Relaxed surfaces of K2Te2Sc (P-3m1)

Miller indices refer to the conventional cell with roughly a = 4.3 Å, c = 24.4 Å. A slab's termination, or an adsorbate's site, needn't be the most stable one. Unless it was free, the lattice is the bulk crystal's, which may come from another functional.

A (0001) slab (4 K, 2 Sc and 4 Te atoms), relaxed in r2SCAN+rVV10 with the first 5 atoms held:
10
Lattice="4.3063 0 0 -2.1531 3.7294 0 0 0 35.6835" pbc="T T F"
Te 2.153 1.243 13.36
K 0 0 15.762
Te 0 2.486 18.164
Sc 2.153 1.243 19.761
Te 0 0 21.387
K 2.153 1.243 7.809
Te 0 0 10.13
Sc 0 2.486 11.765
K 0 2.486 23.726
K 0 0 27.72

A (01-12) slab (12 K, 6 Sc and 12 Te atoms), relaxed in r2SCAN+rVV10 with the first 12 atoms held:
30
Lattice="4.3063 0 0 0 25.4027 0 0 0 27.5092" pbc="T T F"
Te 0 20.026 11.841
Te 2.153 6.472 12.103
K 0 9.09 12.599
Sc 2.153 21.945 12.552
Te 0 23.837 13.271
K 2.153 1.095 13.755
K 0 13.796 13.755
Te 0 3.756 14.238
K 0 18.503 14.91
Sc 2.153 5.648 14.957
Te 2.153 21.121 15.406
Te 0 7.567 15.668
K 0 17.009 7.073
Te 2.153 19.435 7.988
Sc 0 20.985 9.206
K 2.153 13.176 9.588
Te 2.153 22.908 9.73
K 0 0.207 10.02
Te 2.153 2.864 10.556
K 2.153 17.49 10.925
Sc 0 4.496 11.572
Sc 0 23.097 15.937
K 2.153 10.103 16.584
Te 2.153 24.729 16.954
K 0 1.983 17.49
Te 2.153 4.685 17.779
K 2.153 14.417 17.921
Sc 0 6.607 18.303
Te 2.153 8.158 19.521
K 0 10.584 20.436

A (01-13) slab (32 K, 16 Sc and 32 Te atoms), relaxed in r2SCAN+rVV10 with the first 30 atoms held:
80
Lattice="4.3063 0 0 0 53.4728 0 0 0 29.1085" pbc="T T F"
Sc 2.153 22.064 12.276
Sc 0 48.8 12.276
Te 0 24.035 12.737
Te 2.153 50.771 12.737
K 0 0 12.861
K 2.153 26.736 12.861
Te 2.153 2.701 12.985
Te 0 29.438 12.985
Sc 0 4.672 13.445
Sc 2.153 31.409 13.445
Te 2.153 6.669 13.894
Te 0 33.405 13.894
K 0 9.33 14.037
K 2.153 36.067 14.037
K 0 14.149 14.554
K 2.153 40.885 14.554
K 0 18.967 15.072
K 2.153 45.703 15.072
Te 2.153 21.628 15.214
Te 0 48.364 15.214
Sc 0 23.625 15.663
Sc 2.153 50.361 15.663
Te 2.153 25.596 16.124
Te 0 52.332 16.124
K 2.153 1.561 16.248
K 0 28.297 16.248
Te 0 4.262 16.372
Te 2.153 30.998 16.372
Sc 2.153 6.233 16.832
Sc 0 32.97 16.832
K 0 11.313 7.146
K 0 16.242 7.505
K 2.153 43.042 7.601
Te 2.153 18.789 8.191
Te 0 45.569 8.182
Sc 0 20.51 9.159
Sc 2.153 47.281 9.161
Te 2.153 22.502 9.343
K 0 25.236 9.306
Te 0 49.267 9.348
K 2.153 51.998 9.309
Te 0 1.244 9.471
Te 2.153 27.964 9.474
Sc 2.153 3.014 10.225
Sc 0 29.733 10.223
Te 0 5.041 10.429
Te 2.153 31.764 10.415
K 2.153 7.649 10.462
K 0 34.337 10.532
K 0 39.309 10.6
K 2.153 12.615 10.838
K 2.153 17.334 11.342
K 0 44.071 11.347
Te 0 20.004 11.922
Te 2.153 46.745 11.917
Te 0 8.289 17.191
Te 2.153 35.029 17.186
K 2.153 10.963 17.761
K 0 37.699 17.766
K 0 42.419 18.271
K 2.153 15.725 18.509
K 2.153 20.697 18.577
K 0 47.385 18.647
Te 0 23.269 18.693
Te 2.153 49.992 18.679
Sc 2.153 25.3 18.886
Sc 0 52.019 18.884
Te 2.153 0.316 19.638
Te 0 27.07 19.634
K 0 3.035 19.799
Te 2.153 5.766 19.76
K 2.153 29.797 19.803
Te 0 32.531 19.765
Sc 0 7.753 19.947
Sc 2.153 34.523 19.95
Te 2.153 9.465 20.926
Te 0 36.244 20.918
K 0 11.992 21.508
K 2.153 38.792 21.603
K 2.153 43.72 21.963

A (01-17) slab (20 K, 10 Sc and 20 Te atoms), relaxed in r2SCAN+rVV10 with the first 23 atoms held:
50
Lattice="4.3063 0 0 -2.1531 35.6533 0 0 0 30.6356" pbc="T T F"
K 0 23.845 12.696
K 0 0 12.778
K 2.153 11.808 12.86
Te 0 9.292 13.739
Te 0 33.107 13.69
K 0 19.192 14.048
Sc 2.153 31.109 14.013
Sc 2.153 7.275 14.083
Te 0 5.277 14.406
Te 0 29.092 14.356
K 2.153 26.576 15.236
K 2.153 2.731 15.318
K 0 14.539 15.4
Te 0 0.185 16.23
Te 2.153 12.023 16.279
Sc 0 10.005 16.623
K 2.153 21.923 16.588
Sc 0 33.84 16.553
Te 2.153 8.007 16.946
Te 2.153 31.822 16.896
K 0 29.307 17.776
K 0 5.461 17.858
K 2.153 17.269 17.94
K 2.153 6.048 7.77
K 0 12.782 8.457
Te 0 3.666 8.659
Te 2.153 35.477 9.273
Sc 2.153 1.744 9.355
K 0 32.838 10.099
K 0 9.007 10.339
Te 2.153 30.286 11.102
Te 2.153 6.542 11.161
K 2.153 16.033 11.277
Sc 0 4.562 11.551
Te 2.153 26.381 11.702
Sc 0 28.35 11.681
Te 2.153 2.576 12.026
Te 2.153 2.869 18.607
Te 0 14.735 18.934
Sc 2.153 12.766 18.954
Sc 0 0.876 19.09
K 0 25.253 19.324
Te 0 10.831 19.532
Te 0 34.541 19.485
K 2.153 32.032 20.339
K 2.153 8.282 20.538
Sc 2.153 3.724 21.27
Te 0 5.646 21.353
Te 0 1.808 21.971
K 0 35.1 22.876

A (01-17) slab (28 K, 14 Sc and 28 Te atoms), relaxed in r2SCAN+rVV10 with the first 23 atoms held:
70
Lattice="4.3063 0 0 -2.1531 35.6533 0 0 0 35.7156" pbc="T T F"
K 2.153 26.576 15.236
K 2.153 2.731 15.318
K 0 14.539 15.4
Te 0 0.185 16.23
Te 2.153 12.023 16.279
Sc 0 10.005 16.623
K 2.153 21.923 16.588
Sc 0 33.84 16.553
Te 2.153 8.007 16.946
Te 2.153 31.822 16.896
K 0 29.307 17.776
K 0 5.461 17.858
K 2.153 17.269 17.94
Te 2.153 2.915 18.77
Te 0 14.753 18.819
Sc 0 0.917 19.093
K 0 24.653 19.128
Sc 2.153 12.736 19.163
Te 0 34.553 19.436
Te 0 10.738 19.486
K 2.153 32.037 20.316
K 2.153 8.192 20.398
K 0 20 20.48
K 2.153 6.053 7.761
K 0 12.618 8.305
Te 0 3.665 8.654
Te 2.153 35.475 9.244
Sc 2.153 1.744 9.345
K 0 32.85 10.065
K 0 8.979 10.335
K 2.153 15.882 11.132
Te 2.153 30.332 11.143
Te 2.153 6.523 11.159
Sc 0 4.549 11.55
Te 2.153 26.467 11.707
Sc 0 28.436 11.797
Te 2.153 2.558 12.022
K 0 23.87 12.162
K 2.153 35.61 12.749
K 2.153 11.784 12.851
Te 0 9.297 13.72
Te 0 33.119 13.653
K 0 19.073 13.82
Sc 2.153 31.172 14.012
Sc 2.153 7.282 14.082
Te 0 5.286 14.398
Te 0 29.148 14.497
Te 2.153 17.425 21.218
Te 0 5.635 21.326
Sc 2.153 3.642 21.642
Sc 0 15.401 21.704
Te 0 1.635 22
K 2.153 27.546 21.963
Te 2.153 13.452 22.063
K 0 34.82 22.808
K 0 10.95 22.964
K 2.153 22.707 23.551
Te 2.153 8.336 23.696
Sc 2.153 18.141 23.917
Te 0 20.11 24.006
Sc 0 6.338 24.18
Te 2.153 4.353 24.58
Te 0 16.245 24.572
K 0 30.954 24.621
K 0 1.834 25.435
K 2.153 13.728 25.648
Sc 2.153 9.182 26.361
Te 0 11.105 26.46
Te 0 7.27 27.062
K 2.153 4.907 27.97

A (01-13) slab (16 K, 8 Sc and 16 Te atoms), relaxed in r2SCAN+rVV10 with the first 16 atoms held:
40
Lattice="4.3063 0 0 -2.1531 26.7364 0 0 0 28.591" pbc="T T F"
Te 0 20.067 11.827
Sc 2.153 22.064 12.276
Te 0 24.035 12.737
K 0 0 12.861
Te 2.153 2.701 12.985
Sc 0 4.672 13.445
Te 2.153 6.669 13.894
K 0 9.33 14.037
K 0 14.149 14.554
K 0 18.967 15.072
Te 2.153 21.628 15.214
Sc 0 23.625 15.663
Te 2.153 25.596 16.124
K 2.153 1.561 16.248
Te 0 4.262 16.372
Sc 2.153 6.233 16.832
K 0 11.365 7.125
K 0 16.311 7.436
Te 2.153 18.863 8.109
Sc 0 20.588 9.073
Te 2.153 22.566 9.323
K 0 25.284 9.301
Te 0 1.26 9.469
Sc 2.153 3.027 10.226
Te 0 5.053 10.433
K 2.153 7.661 10.461
K 2.153 12.65 10.822
K 2.153 17.392 11.27
Te 0 8.289 17.19
K 2.153 10.962 17.76
K 2.153 15.723 18.506
K 2.153 20.686 18.577
Te 0 23.26 18.69
Sc 2.153 25.29 18.884
Te 2.153 0.321 19.638
K 0 3.043 19.796
Te 2.153 5.769 19.761
Sc 0 7.756 19.947
Te 2.153 9.468 20.926
K 0 11.993 21.511

A (01-14) slab (16 K, 8 Sc and 16 Te atoms), relaxed in r2SCAN+rVV10 with the first 20 atoms held:
40
Lattice="4.3063 0 0 0 28.499 0 0 0 25.56" pbc="T T F"
Te 0 4.649 10.993
Te 0 23.706 10.958
K 2.153 21.047 11.132
K 2.153 1.952 11.191
Sc 2.153 6.661 11.216
K 2.153 11.356 11.25
K 2.153 16.202 11.191
Sc 2.153 25.742 11.166
Te 0 8.697 11.425
Te 0 27.754 11.389
Te 2.153 25.659 14.135
Te 2.153 6.601 14.171
K 0 22.999 14.31
Sc 0 27.694 14.344
K 0 3.904 14.369
Sc 0 8.613 14.394
K 0 13.308 14.428
K 0 18.154 14.369
Te 2.153 1.207 14.567
Te 2.153 10.649 14.602
K 0 19.278 7.47
Te 2.153 21.915 7.613
Te 2.153 2.763 7.686
K 0 14.077 7.742
K 0 0.023 7.831
K 0 9.219 7.963
Sc 0 4.609 8.216
Te 2.153 6.651 8.171
Sc 0 23.794 8.18
Te 2.153 25.805 8.157
Sc 2.153 1.247 17.344
Te 0 8.551 17.403
Sc 2.153 10.561 17.38
Te 0 27.704 17.389
K 2.153 25.136 17.597
K 2.153 5.833 17.729
K 2.153 20.278 17.818
Te 0 3.093 17.874
Te 0 12.441 17.947
K 2.153 15.077 18.09

A (01-15) slab (32 K, 16 Sc and 32 Te atoms), relaxed in r2SCAN+rVV10 with the first 34 atoms held:
80
Lattice="4.3063 0 0 0 61.2329 0 0 0 27.3915" pbc="T T F"
Te 0 0.391 11.74
Te 0 4.461 11.749
Te 2.153 31.007 11.74
Te 2.153 35.078 11.749
Sc 2.153 2.415 11.753
Sc 0 33.031 11.753
K 0 28.345 12.217
K 2.153 58.962 12.217
Te 2.153 21.613 12.685
Sc 0 23.659 12.681
Te 2.153 25.683 12.694
Te 0 52.229 12.685
Sc 2.153 54.275 12.681
Te 0 56.3 12.694
K 0 18.986 13.134
K 2.153 49.602 13.134
K 0 14.173 13.696
K 2.153 44.789 13.696
K 0 9.359 14.257
K 2.153 39.976 14.257
Te 2.153 2.662 14.698
Sc 0 4.686 14.711
Te 2.153 6.732 14.707
Te 0 33.278 14.698
Sc 2.153 35.302 14.711
Te 0 37.349 14.707
K 0 0 15.175
K 2.153 30.616 15.175
Te 0 23.884 15.642
Sc 2.153 25.93 15.638
Te 2.153 54.5 15.642
Sc 0 56.547 15.638
Te 0 27.954 15.651
Te 2.153 58.571 15.651
K 0 9.021 7.421
K 0 4.56 8.233
K 2.153 35.185 8.31
Te 0 28.779 8.645
Te 2.153 59.379 8.65
Te 2.153 2.056 8.725
Te 0 32.692 8.704
Sc 0 0.037 8.986
Sc 2.153 30.666 8.984
K 2.153 26.07 9.083
K 0 56.677 9.079
Te 0 19.486 9.538
Te 2.153 50.093 9.543
K 2.153 16.853 9.61
K 0 47.459 9.649
Te 0 23.409 9.679
Te 2.153 54.017 9.681
Sc 2.153 21.414 9.914
Sc 0 52.021 9.914
K 0 42.224 10.342
K 2.153 11.852 10.457
K 2.153 7.076 11.247
K 0 37.708 11.284
K 2.153 21.254 16.108
K 0 51.885 16.145
K 0 47.109 16.934
K 2.153 16.737 17.049
Sc 2.153 6.94 17.477
Sc 0 37.547 17.478
Te 0 4.945 17.711
K 2.153 11.503 17.743
Te 2.153 35.552 17.712
Te 0 8.869 17.849
K 0 42.109 17.782
Te 2.153 39.475 17.853
K 2.153 2.284 18.313
K 0 32.892 18.308
Sc 0 28.296 18.408
Sc 2.153 58.924 18.406
Te 2.153 26.27 18.688
Te 2.153 30.182 18.746
Te 0 56.905 18.667
Te 0 60.815 18.742
K 0 23.777 19.082
K 2.153 54.402 19.159
K 2.153 49.941 19.971

A (01-15) slab (16 K, 8 Sc and 16 Te atoms), relaxed in r2SCAN+rVV10 with the first 18 atoms held:
40
Lattice="4.3063 0 0 -2.1531 30.6164 0 0 0 26.8301" pbc="T T F"
K 2.153 7.088 11.299
Te 0 0.391 11.74
Te 0 4.461 11.749
Sc 2.153 2.415 11.753
K 0 28.345 12.217
Te 2.153 21.613 12.685
Sc 0 23.659 12.681
Te 2.153 25.683 12.694
K 0 18.986 13.134
K 0 14.173 13.696
K 0 9.359 14.257
Te 2.153 2.662 14.698
Sc 0 4.686 14.711
Te 2.153 6.732 14.707
K 0 0 15.175
Te 0 23.884 15.642
Sc 2.153 25.93 15.638
Te 0 27.954 15.651
K 0 9.034 7.447
K 0 4.57 8.246
Te 0 28.768 8.648
Te 2.153 2.062 8.724
Sc 0 0.041 8.985
K 2.153 26.066 9.076
Te 0 19.484 9.54
K 2.153 16.852 9.59
Te 0 23.406 9.681
Sc 2.153 21.412 9.913
K 2.153 11.874 10.456
K 2.153 21.253 16.108
K 2.153 16.725 17.047
Sc 2.153 6.937 17.478
Te 0 4.941 17.711
Te 0 8.866 17.848
K 2.153 11.502 17.75
K 2.153 2.279 18.309
Sc 0 28.298 18.408
Te 2.153 26.272 18.689
Te 2.153 30.185 18.747
K 0 23.78 19.081

A (01-16) slab (16 K, 8 Sc and 16 Te atoms), relaxed in r2SCAN+rVV10 with the first 16 atoms held:
40
Lattice="4.3063 0 0 0 33.0205 0 0 0 28.2824" pbc="T T F"
Te 0 4.136 12.196
K 0 18.727 12.275
Sc 2.153 2.098 12.383
Te 0 0.081 12.552
K 0 13.983 13.265
K 2.153 30.493 13.265
Te 0 27.885 13.978
Sc 2.153 25.868 14.147
K 0 9.239 14.255
Te 0 23.83 14.334
Te 2.153 6.663 14.939
K 2.153 21.254 15.017
Sc 0 4.626 15.126
Te 2.153 2.609 15.294
K 0 0 16.008
K 2.153 16.51 16.008
K 0 8.154 7.426
K 0 3.883 8.684
Te 2.153 1.443 9.401
Te 2.153 30.561 9.685
Sc 0 32.476 9.846
K 2.153 11.153 10.344
K 0 27.886 10.354
Te 2.153 25.273 11.185
K 2.153 6.674 11.457
Te 2.153 21.33 11.48
Sc 0 23.297 11.61
Te 2.153 30.366 16.554
Sc 0 28.338 16.881
Te 2.153 26.317 17.108
K 2.153 11.685 17.536
Sc 2.153 7.117 17.68
K 0 23.755 17.811
Te 0 9.069 17.874
Te 0 5.148 18.09
K 2.153 2.55 18.911
Sc 2.153 30.989 19.277
Te 0 32.897 19.513
Te 0 29.023 19.823
K 2.153 26.593 20.542

A (01-16) slab (16 K, 8 Sc and 16 Te atoms), relaxed in r2SCAN+rVV10 with the first 18 atoms held:
40
Lattice="4.3063 0 0 0 33.0205 0 0 0 27.2921" pbc="T T F"
K 2.153 21.254 11.284
Sc 0 4.626 11.393
Te 2.153 2.609 11.561
K 0 0 12.275
K 2.153 16.51 12.275
Te 2.153 30.412 12.988
Sc 0 28.395 13.156
K 2.153 11.767 13.265
Te 2.153 26.357 13.344
Te 0 9.191 13.948
K 0 23.781 14.027
Sc 2.153 7.153 14.136
Te 0 5.136 14.304
K 2.153 2.527 15.017
K 0 19.037 15.017
Te 0 32.939 15.731
Sc 2.153 30.922 15.899
K 0 14.294 16.008
K 2.153 6.436 7.737
Te 0 3.991 8.383
Te 0 0.086 8.69
Sc 2.153 2 8.851
K 0 13.346 9.279
K 2.153 30.426 9.365
Te 0 27.811 10.196
K 0 9.192 10.508
Te 0 23.867 10.486
Sc 2.153 25.83 10.618
Te 2.153 6.652 11.172
Te 0 28.896 16.12
Sc 0 9.717 16.674
Te 2.153 11.681 16.806
K 2.153 26.356 16.784
Te 2.153 7.737 17.096
K 0 5.121 17.927
K 2.153 22.202 18.013
Sc 0 0.528 18.442
Te 2.153 2.441 18.602
Te 2.153 31.557 18.909
K 0 29.112 19.555

A (01-17) slab (20 K, 10 Sc and 20 Te atoms), relaxed in r2SCAN+rVV10 with the first 30 atoms held:
50
Lattice="4.3063 0 0 -2.1531 35.6533 0 0 0 31.9878" pbc="T T F"
Te 0 27.646 12.502
Te 0 3.831 12.552
Sc 2.153 25.648 12.825
Sc 2.153 1.814 12.895
K 0 13.731 12.86
Te 0 23.631 13.168
Te 2.153 35.469 13.218
K 2.153 21.115 14.048
K 0 32.923 14.13
K 0 9.077 14.212
Te 2.153 30.377 15.042
Te 2.153 6.561 15.092
Sc 0 4.544 15.435
K 2.153 16.461 15.4
Sc 0 28.379 15.365
Te 2.153 26.361 15.708
Te 2.153 2.546 15.758
K 0 23.845 16.588
K 0 0 16.67
K 2.153 11.808 16.752
Te 0 9.292 17.632
Te 0 33.107 17.582
K 0 19.192 17.94
Sc 2.153 31.109 17.905
Sc 2.153 7.275 17.975
Te 0 29.092 18.248
Te 0 5.277 18.298
K 2.153 26.576 19.128
K 2.153 2.731 19.21
K 0 14.539 19.292
K 0 7.498 7.508
K 0 3.332 9.075
Te 2.153 0.949 9.966
K 2.153 10.649 10.208
Te 0 32.739 10.538
Sc 2.153 34.66 10.562
K 2.153 30.166 11.43
K 2.153 6.301 11.645
Te 0 0.149 19.958
Sc 0 10.037 20.307
Te 2.153 12.005 20.289
Sc 0 33.81 20.44
Te 2.153 31.828 20.835
Te 2.153 8.101 20.884
K 0 29.331 21.693
K 0 5.556 21.892
Sc 0 1.002 22.622
Te 2.153 2.922 22.706
Te 0 34.74 23.323
K 2.153 32.379 24.224

A (11-22) slab (20 K, 10 Sc and 20 Te atoms), relaxed in r2SCAN+rVV10 with the first 18 atoms held:
50
Lattice="7.4587 0 0 0 24.6619 0 0 0 26.8278" pbc="T T F"
Te 2.486 0.861 11.713
Sc 4.972 2.434 11.992
K 1.243 14.923 12.02
Te 0 4.034 12.276
Te 3.729 17.244 12.432
K 2.486 6.355 12.688
Sc 6.216 18.844 12.716
Te 1.243 20.417 12.995
K 0 10.451 13.414
K 3.729 22.782 13.414
Te 6.216 0.485 13.833
Sc 1.243 2.058 14.112
K 4.972 14.547 14.14
Te 3.729 3.658 14.396
Te 0 16.868 14.552
K 6.216 5.98 14.808
Sc 2.486 18.468 14.836
Te 4.972 20.041 15.115
K 1.043 18.006 6.872
Te 4.156 18.408 7.924
Te 1.099 21.108 8.582
K 0.262 11.875 8.678
K 3.746 23.615 8.935
K 6.391 5.353 9.2
Sc 6.276 19.634 9.196
Te 6.27 1.523 9.397
K 4.8 15.549 9.594
Te 3.301 4.445 9.87
Sc 1.206 2.7 10.234
Te 0.155 17.484 10.33
Sc 2.513 19.286 10.535
K 3.903 10.747 11.023
Te 4.85 20.988 11.076
K 7.447 23.253 11.148
K 0.012 22.311 15.68
K 3.555 10.156 15.804
Te 2.609 24.576 15.751
Sc 4.946 1.616 16.293
Te 7.304 3.418 16.498
Sc 6.253 18.202 16.594
Te 4.158 16.457 16.958
K 2.659 5.353 17.233
Te 1.189 19.379 17.431
Sc 1.183 1.268 17.631
K 1.068 15.55 17.628
K 3.712 21.949 17.892
K 7.196 9.027 18.15
Te 6.36 24.456 18.246
Te 3.302 2.494 18.904
K 6.415 2.896 19.956

A (11-22) slab (32 K, 16 Sc and 32 Te atoms), relaxed in r2SCAN+rVV10 with the first 14 atoms held:
80
Lattice="7.4587 0 0 0 24.6619 0 0 0 33.188" pbc="T T F"
Te 4.972 20.041 15.115
K 3.729 10.075 15.534
K 0 22.406 15.534
Te 2.486 0.109 15.953
Sc 4.972 1.682 16.232
K 1.243 14.171 16.26
Te 0 3.282 16.516
Te 3.729 16.492 16.672
K 2.486 5.604 16.928
Sc 6.216 18.092 16.956
Te 1.243 19.665 17.235
K 0 9.699 17.654
K 3.729 22.03 17.654
Te 6.216 24.395 18.073
K 1.037 18.032 6.884
Te 4.174 18.474 7.907
K 0.373 11.96 8.522
Te 1.072 21.113 8.574
K 3.738 23.578 8.947
K 6.428 4.955 9.004
Sc 6.268 19.652 9.248
Te 6.381 1.386 9.434
K 4.829 15.575 9.532
Te 3.3 4.069 9.757
Te 0.168 17.484 10.344
Sc 2.516 19.306 10.532
Sc 1.195 2.499 10.564
K 4.018 10.849 10.852
Te 4.836 21.001 11.143
K 7.451 23.186 11.192
Te 2.621 0.573 11.883
Sc 4.94 2.383 11.909
K 1.31 14.83 12.032
K 2.597 6.245 12.27
Te 3.754 17.271 12.346
Te 7.303 4.126 12.372
Sc 6.245 18.809 12.817
Te 1.246 20.42 12.967
K 0.134 10.38 13.109
K 3.726 22.736 13.675
Te 6.208 0.486 13.81
K 4.966 14.568 14.064
Sc 1.225 2.038 14.21
Te 3.705 3.657 14.322
Te 0.02 16.826 14.558
K 6.152 6.051 14.843
Sc 2.487 18.46 14.808
K 5.036 13.724 18.345
Sc 1.243 1.314 18.38
Te 3.709 2.949 18.63
Te 0.024 16.118 18.866
Sc 2.504 17.736 18.978
K 6.222 5.207 19.124
Te 4.98 19.289 19.378
K 0.004 21.7 19.513
K 3.595 9.394 20.079
Te 2.484 24.016 20.221
Sc 4.943 0.965 20.371
Te 7.434 2.504 20.842
Te 3.885 15.649 20.816
K 1.132 13.529 20.917
K 2.42 4.944 21.156
Sc 6.248 17.391 21.279
Te 1.108 19.201 21.305
K 3.737 21.25 21.996
Te 6.352 23.435 22.045
K 7.17 8.925 22.336
Sc 2.534 17.275 22.624
Sc 1.214 0.468 22.656
Te 3.561 2.29 22.844
Te 0.43 15.705 23.431
K 6.359 4.199 23.656
Te 4.807 18.388 23.754
Sc 4.92 0.122 23.94
K 4.76 14.819 24.184
K 7.45 20.858 24.241
Te 2.658 23.323 24.614
K 3.356 7.814 24.666
Te 7.014 1.3 25.281
K 2.693 1.742 26.304
